Relaxed structures: P-6m2 NbN(10-10) on Ia-3 In2O3(110)

9 cells of NbN(10-10) on 1 of In2O3(110), with [1-21-9] along [1-1-1]; the film is strained by −0.6% and −3.8% in the plane and +1.2% along its normal. The learned potential PET-MAD placed the film on the substrate, for up to three pairs of terminations. DFT then relaxed up to 6 Å on each side of the interface, with the rest of the substrate held and the rest of the film rigid, and the same atoms of each slab alone.

The interface (48 In, 45 N, 45 Nb and 72 O atoms), relaxed in r2SCAN+rVV10:
210
Lattice="8.7904 0 0 -2.9301 8.2877 0 0 0 48" pbc="T T F"
O 0.902 1.306 7.293
O 0.32 7.02 7.285
O 5.418 1.057 7.393
In 4.798 3.086 7.509
O 6.845 3.385 7.539
O 3.664 4.838 7.463
In 7.545 1.299 7.593
In 1.691 5.518 7.559
O 5 7.516 7.583
In -1.684 7.495 7.731
In 4.213 0.156 8.91
O 0.865 4.147 8.874
O 3.604 2.319 9.03
In 4.423 6.233 9.149
In 1.469 2.082 9.208
O 6.551 5.867 9.161
O 2.29 6.598 9.305
In -1.246 4.022 9.457
O 2.134 0.012 9.56
O -0.659 1.901 9.591
O 5.002 0.757 10.849
In 1.678 5.042 10.794
O 3.889 4.952 10.869
O 5.015 7.529 10.854
In -1.663 6.976 11.02
In 4.196 2.835 11.057
O 6.278 3.258 11.121
O 1.969 2.919 11.184
O -0.416 5.165 11.17
In 7.112 1.171 11.281
O 1.973 6.181 12.547
O -0.69 8.175 12.483
In 4.199 6.355 12.566
O -0.429 2.224 12.743
In 4.395 0 12.807
In -1.465 4.144 12.807
O 6.29 6.064 12.871
In 1.661 1.933 13.047
O 6.55 0.113 13.13
O 3.887 2.107 13.066
O 6.29 3.129 14.438
O 3.887 5.387 14.441
In -1.269 7.113 14.36
O -0.429 5.049 14.501
In 7.522 1.314 14.601
In 1.661 5.458 14.601
O 1.973 3.35 14.701
O 0.853 0.757 14.765
In 4.199 3.247 14.842
O 0.853 7.533 14.761
O -2.24 6.439 16.136
O 3.783 8.286 16.072
In 7.129 4.283 16.155
O 3.62 1.735 16.332
In 1.465 2.072 16.395
In 4.395 6.216 16.395
O -0.69 2.408 16.459
In 1.661 8.149 16.636
O 5.007 4.146 16.719
O 2.24 5.992 16.655
In 7.522 0.897 17.949
O 2.077 3.387 18.026
O -0.853 4.899 18.03
O 0.957 0.794 18.09
In 4.199 2.83 18.19
In -1.662 6.974 18.19
O 4.903 7.044 18.35
O 0.429 7.383 18.29
O 5.431 1.015 18.353
In 1.269 5.319 18.43
O 7.833 2.037 19.725
In 1.269 2.211 19.744
O 5.17 4.031 19.661
O 2.501 6.368 19.92
In 4.395 0 19.984
O 3.36 1.92 20.048
In -1.465 4.144 19.984
In 4.592 6.077 20.225
O -1.973 6.25 20.244
O 0.69 4.257 20.308
In 4.592 2.969 21.538
O 0.957 1.243 21.619
O 0.429 7.272 21.615
O 5.431 0.905 21.679
In 7.522 1.314 21.779
In 1.661 5.458 21.779
O 6.713 3.389 21.938
O 3.783 4.901 21.942
O 4.903 7.494 21.878
In -1.661 7.391 22.019
In 4.177 0.134 23.317
O 3.615 2.259 23.277
O 0.823 4.148 23.253
In 1.442 2.047 23.53
In 4.401 6.253 23.537
O 6.555 5.888 23.57
O 2.238 6.577 23.655
O 8.067 1.848 23.83
In -1.285 4.007 23.837
O -0.879 8.264 23.915
O 3.919 4.9 25.102
In 1.702 4.973 25.085
O 4.945 0.783 25.279
In 4.216 2.84 25.281
O 4.987 7.551 25.291
O 1.99 2.828 25.424
In -1.665 6.955 25.443
In 7.126 1.221 25.635
O 6.3 3.25 25.553
O -0.354 5.204 25.623
In 4.277 6.179 26.819
O -0.591 8.235 26.809
O 2.207 6.012 26.885
O -0.391 2.306 26.977
In 1.407 7.885 26.966
In 1.574 1.817 27.233
In -1.332 4.177 27.248
O 6.244 5.893 27.222
O 3.597 2.966 27.409
O 6.381 0.176 27.478
Nb 3.487 3.201 29.24
Nb 6.391 0.338 29.375
N 1.893 1.702 29.517
N -0.987 4.431 29.577
N 4.878 1.733 29.658
N 7.809 1.744 29.715
N 1.972 4.503 29.693
N 4.885 4.517 29.674
N 4.872 7.218 29.725
N 1.904 7.283 29.707
N -0.965 7.281 29.77
Nb 6.35 5.869 30.34
Nb 0.461 0.336 30.384
Nb 0.499 3.103 30.368
Nb 0.474 5.903 30.37
Nb 3.401 0.42 30.456
Nb 6.313 3.037 30.466
Nb 3.394 5.874 30.511
N 0.488 1.732 32.105
N 0.488 4.488 32.098
N 6.332 4.481 32.11
N -2.462 7.26 32.12
N 0.488 7.277 32.131
N 3.414 1.669 32.207
N 6.338 1.796 32.218
N 3.411 4.564 32.229
N 3.408 7.194 32.23
Nb 1.947 0.348 33.004
Nb 4.899 0.355 33.005
Nb 7.782 0.354 32.986
Nb -0.981 3.118 32.998
Nb 1.977 3.114 32.977
Nb 4.858 3.117 33.002
Nb -0.987 5.876 32.983
Nb 1.949 5.876 33.024
Nb 4.871 5.878 33.02
N 1.947 1.734 34.716
N 4.877 1.734 34.716
N 7.807 1.734 34.716
N -0.984 4.497 34.716
N 1.946 4.497 34.716
N 4.877 4.497 34.716
N -0.984 7.259 34.716
N 1.946 7.259 34.716
N 4.877 7.259 34.716
Nb 0.482 0.352 35.583
Nb 3.412 0.352 35.583
Nb 6.342 0.352 35.583
Nb 0.482 3.115 35.583
Nb 3.412 3.115 35.583
Nb 6.342 3.115 35.583
Nb 0.482 5.877 35.583
Nb 3.412 5.877 35.583
Nb 6.342 5.877 35.583
N 0.482 1.732 37.303
N 3.412 1.732 37.303
N 6.342 1.732 37.303
N 0.482 4.495 37.303
N 3.412 4.495 37.303
N 6.342 4.495 37.303
N -2.448 7.258 37.303
N 0.482 7.258 37.303
N 3.412 7.258 37.303
Nb 1.946 0.352 38.172
Nb 4.876 0.352 38.172
Nb 7.806 0.352 38.172
Nb -0.984 3.114 38.172
Nb 1.946 3.114 38.172
Nb 4.876 3.114 38.172
Nb -0.984 5.877 38.172
Nb 1.946 5.877 38.172
Nb 4.876 5.877 38.172
N 1.945 1.732 39.868
N 4.875 1.732 39.868
N 7.805 1.732 39.868
N -0.985 4.495 39.868
N 1.945 4.495 39.868
N 4.875 4.495 39.868
N -0.985 7.257 39.868
N 1.945 7.257 39.868
N 4.875 7.257 39.868
Nb 0.481 0.354 40.745
Nb 3.411 0.354 40.745
Nb 6.341 0.354 40.745
Nb 0.481 3.117 40.745
Nb 3.411 3.117 40.745
Nb 6.341 3.117 40.745
Nb 0.481 5.88 40.745
Nb 3.411 5.88 40.745
Nb 6.341 5.88 40.745

The strained slab of P-6m2 NbN(10-10) alone (45 N and 45 Nb atoms), relaxed in r2SCAN+rVV10:
90
Lattice="8.7904 0 0 -2.9301 8.2877 0 0 0 25.6" pbc="T T F"
N 1.936 1.745 7.289
N 4.866 1.745 7.29
N 7.796 1.745 7.29
N -0.995 4.507 7.29
N 1.936 4.508 7.29
N 4.866 4.508 7.29
N -0.995 7.27 7.29
N 1.936 7.27 7.29
N 4.866 7.27 7.29
Nb 0.471 0.364 7.917
Nb 3.401 0.364 7.917
Nb 6.331 0.364 7.917
Nb 0.471 3.127 7.917
Nb 3.401 3.127 7.917
Nb 6.331 3.127 7.917
Nb 0.471 5.889 7.917
Nb 3.401 5.889 7.917
Nb 6.331 5.889 7.917
N 0.471 1.745 9.679
N 3.402 1.745 9.679
N 6.332 1.745 9.679
N 0.471 4.508 9.679
N 3.402 4.508 9.679
N 6.332 4.508 9.679
N -2.459 7.27 9.679
N 0.471 7.27 9.679
N 3.402 7.27 9.679
Nb 1.937 0.364 10.547
Nb 4.867 0.364 10.547
Nb 7.797 0.364 10.547
Nb -0.994 3.126 10.547
Nb 1.936 3.126 10.547
Nb 4.867 3.126 10.547
Nb -0.994 5.889 10.547
Nb 1.936 5.889 10.547
Nb 4.867 5.889 10.547
N 1.937 1.745 12.276
N 4.867 1.745 12.276
N 7.797 1.745 12.276
N -0.993 4.508 12.276
N 1.937 4.508 12.276
N 4.867 4.508 12.276
N -0.993 7.27 12.276
N 1.937 7.27 12.276
N 4.867 7.27 12.276
Nb 0.472 0.363 13.143
Nb 3.403 0.363 13.143
Nb 6.333 0.363 13.143
Nb 0.472 3.126 13.143
Nb 3.403 3.126 13.143
Nb 6.333 3.126 13.143
Nb 0.472 5.888 13.143
Nb 3.402 5.888 13.143
Nb 6.333 5.888 13.143
N 0.472 1.744 14.863
N 3.403 1.744 14.863
N 6.333 1.744 14.863
N 0.472 4.506 14.863
N 3.403 4.506 14.863
N 6.333 4.506 14.863
N -2.458 7.269 14.863
N 0.472 7.269 14.863
N 3.403 7.269 14.863
Nb 1.937 0.363 15.732
Nb 4.867 0.363 15.732
Nb 7.797 0.363 15.732
Nb -0.994 3.125 15.732
Nb 1.937 3.125 15.732
Nb 4.867 3.125 15.732
Nb -0.994 5.888 15.732
Nb 1.937 5.888 15.732
Nb 4.867 5.888 15.732
N 1.936 1.743 17.428
N 4.866 1.743 17.428
N 7.796 1.743 17.428
N -0.995 4.505 17.428
N 1.936 4.505 17.428
N 4.866 4.505 17.428
N -0.995 7.268 17.428
N 1.936 7.268 17.428
N 4.866 7.268 17.428
Nb 0.472 0.365 18.305
Nb 3.402 0.365 18.305
Nb 6.332 0.365 18.305
Nb 0.472 3.128 18.305
Nb 3.402 3.128 18.305
Nb 6.332 3.128 18.305
Nb 0.472 5.891 18.305
Nb 3.402 5.891 18.305
Nb 6.332 5.891 18.305

The interface (48 In, 45 N, 45 Nb and 72 O atoms), relaxed in r2SCAN+rVV10:
210
Lattice="8.7904 0 0 -2.9301 8.2877 0 0 0 48" pbc="T T F"
O 5.238 4.043 7.243
O 7.971 2.082 7.301
O 3.271 1.745 7.473
In 1.256 2.319 7.541
O 2.665 6.654 7.472
In -1.455 4.167 7.663
In 1.458 8.286 7.655
O 0.714 4.318 7.755
In 4.649 6.015 7.832
O -2.014 6.248 7.775
In 4.574 2.972 8.984
O 5.415 0.959 9.228
In 1.666 5.467 9.245
O 0.418 7.234 9.17
O 0.979 1.196 9.265
In 7.533 1.316 9.319
O 6.699 3.355 9.55
O 3.728 4.884 9.474
O 4.901 7.501 9.468
In -1.678 7.342 9.565
O 3.621 2.295 10.824
O 0.862 4.142 10.764
In 4.191 0.141 10.901
O 6.532 5.861 11.068
In 4.378 6.213 11.128
In 1.471 2.06 11.162
O 2.234 6.554 11.164
O 8.112 1.843 11.396
In -1.255 3.996 11.378
O -0.832 8.263 11.449
In 1.661 5.041 12.669
O 5.007 7.531 12.746
O 5.007 0.755 12.75
O 3.887 4.938 12.81
In 4.199 2.83 12.91
In -1.662 6.974 12.91
O 6.29 3.239 13.01
O 1.973 2.9 13.07
O -0.429 5.159 13.074
In 7.129 1.175 13.151
O 1.973 6.181 14.445
O -0.69 8.175 14.381
In 4.199 6.355 14.464
O -0.429 2.224 14.641
In 4.395 0 14.704
In -1.465 4.144 14.704
O 6.29 6.064 14.768
In 1.661 1.933 14.945
O 6.55 0.113 15.028
O 3.887 2.107 14.964
O 6.29 3.129 16.335
O 3.887 5.387 16.339
In -1.269 7.113 16.258
O -0.429 5.049 16.399
In 7.522 1.314 16.499
In 1.661 5.458 16.499
O 1.973 3.35 16.599
O 0.853 0.757 16.662
In 4.199 3.247 16.739
O 0.853 7.533 16.659
O -2.24 6.439 18.033
O 3.783 8.286 17.97
In 7.129 4.283 18.052
O 3.62 1.735 18.229
In 1.465 2.072 18.293
In 4.395 6.216 18.293
O -0.69 2.408 18.357
In 1.661 8.149 18.534
O 5.007 4.146 18.616
O 2.24 5.992 18.553
In 7.522 0.897 19.847
O 2.077 3.387 19.924
O -0.853 4.899 19.928
O 0.957 0.794 19.988
In 4.199 2.83 20.087
In -1.662 6.974 20.087
O 4.903 7.044 20.247
O 0.429 7.383 20.187
O 5.431 1.015 20.251
In 1.269 5.319 20.328
O 7.833 2.037 21.622
In 1.269 2.211 21.641
O 5.17 4.031 21.558
O 2.501 6.368 21.818
In 4.395 0 21.882
O 3.36 1.92 21.945
In -1.465 4.144 21.882
In 4.592 6.077 22.122
O -1.973 6.25 22.141
O 0.69 4.257 22.205
In 4.563 2.968 23.43
O 0.974 1.204 23.481
O 5.405 0.912 23.597
In 7.502 1.266 23.627
In 1.672 5.499 23.634
O 0.428 7.3 23.567
O 6.689 3.377 23.809
O 3.779 4.905 23.84
O 4.939 7.454 23.798
In -1.652 7.373 23.921
O 0.815 4.209 25.128
In 4.176 0.183 25.292
O 3.557 2.329 25.251
In 1.438 2.077 25.388
O 6.637 5.851 25.507
In 4.447 6.187 25.498
O 2.323 6.641 25.48
O 8.124 1.75 25.634
In -1.248 3.923 25.639
O 2.05 0.066 25.883
In 1.808 5.109 26.834
O 3.818 4.755 26.992
O 4.979 0.854 27.136
O 4.983 7.506 27.112
In 4.503 2.871 27.248
O 6.581 3.174 27.294
In -1.793 7.085 27.261
In 7.055 1.054 27.413
O 1.32 3.018 27.41
O 0.017 5.905 27.561
Nb 1.128 3.032 29.256
Nb 0.157 5.896 29.499
N -1.727 6.85 29.536
N 0.264 1.262 29.609
N 1.986 4.987 29.589
N 6.504 0.415 29.744
N 2.937 2.191 29.679
N 0.951 7.75 29.747
N 5.476 3.159 29.84
N -0.639 4.027 29.776
N 4.527 5.871 29.866
Nb 2.094 0.361 30.401
Nb 4.697 1.287 30.421
Nb 5.313 7.725 30.399
Nb 7.357 2.248 30.523
Nb 3.669 4.046 30.5
Nb 6.338 4.983 30.473
Nb 2.703 6.792 30.471
N 3.356 0.819 32.144
N -2.14 8.2 32.121
N 5.983 1.747 32.173
N 2.433 3.61 32.232
N 5.002 4.511 32.198
N -1.238 5.414 32.225
N 1.457 6.349 32.21
N 4.019 7.275 32.166
N -0.254 2.65 32.267
Nb 7.769 0.824 33.045
Nb 1.576 1.761 32.998
Nb 4.182 2.667 33.047
Nb 0.605 4.504 32.993
Nb 3.209 5.433 33.049
Nb 5.817 6.353 33.04
Nb -0.366 7.251 32.986
Nb 2.23 8.184 33.035
Nb 6.788 3.589 33.056
N 6.464 0.362 34.746
N 0.278 1.283 34.746
N 2.883 2.204 34.746
N 5.487 3.125 34.746
N -0.698 4.045 34.746
N 1.906 4.966 34.746
N 4.511 5.887 34.746
N -1.675 6.808 34.746
N 0.929 7.729 34.746
Nb 2.068 0.362 35.612
Nb 4.673 1.283 35.612
Nb 7.277 2.204 35.612
Nb 1.092 3.125 35.612
Nb 3.696 4.046 35.612
Nb 6.301 4.967 35.612
Nb 0.115 5.887 35.612
Nb 2.719 6.808 35.612
Nb 5.324 7.729 35.612
N 3.369 0.823 37.332
N 5.974 1.743 37.332
N -0.212 2.664 37.332
N 2.393 3.585 37.332
N 4.997 4.506 37.332
N -1.189 5.427 37.332
N 1.416 6.348 37.332
N 4.021 7.268 37.332
N -2.165 8.189 37.332
Nb 7.766 0.822 38.202
Nb 1.58 1.743 38.202
Nb 4.184 2.663 38.202
Nb 6.789 3.584 38.202
Nb 0.603 4.505 38.202
Nb 3.208 5.426 38.202
Nb 5.812 6.347 38.202
Nb -0.374 7.268 38.202
Nb 2.231 8.189 38.202
N 6.462 0.36 39.898
N 0.277 1.281 39.898
N 2.881 2.202 39.898
N 5.486 3.123 39.898
N -0.7 4.043 39.898
N 1.904 4.964 39.898
N 4.509 5.885 39.898
N -1.677 6.806 39.898
N 0.928 7.727 39.898
Nb 2.07 0.362 40.775
Nb 4.675 1.283 40.775
Nb 7.28 2.204 40.775
Nb 1.094 3.125 40.775
Nb 3.698 4.046 40.775
Nb 6.303 4.967 40.775
Nb 0.117 5.887 40.775
Nb 2.722 6.808 40.775
Nb 5.326 7.729 40.775
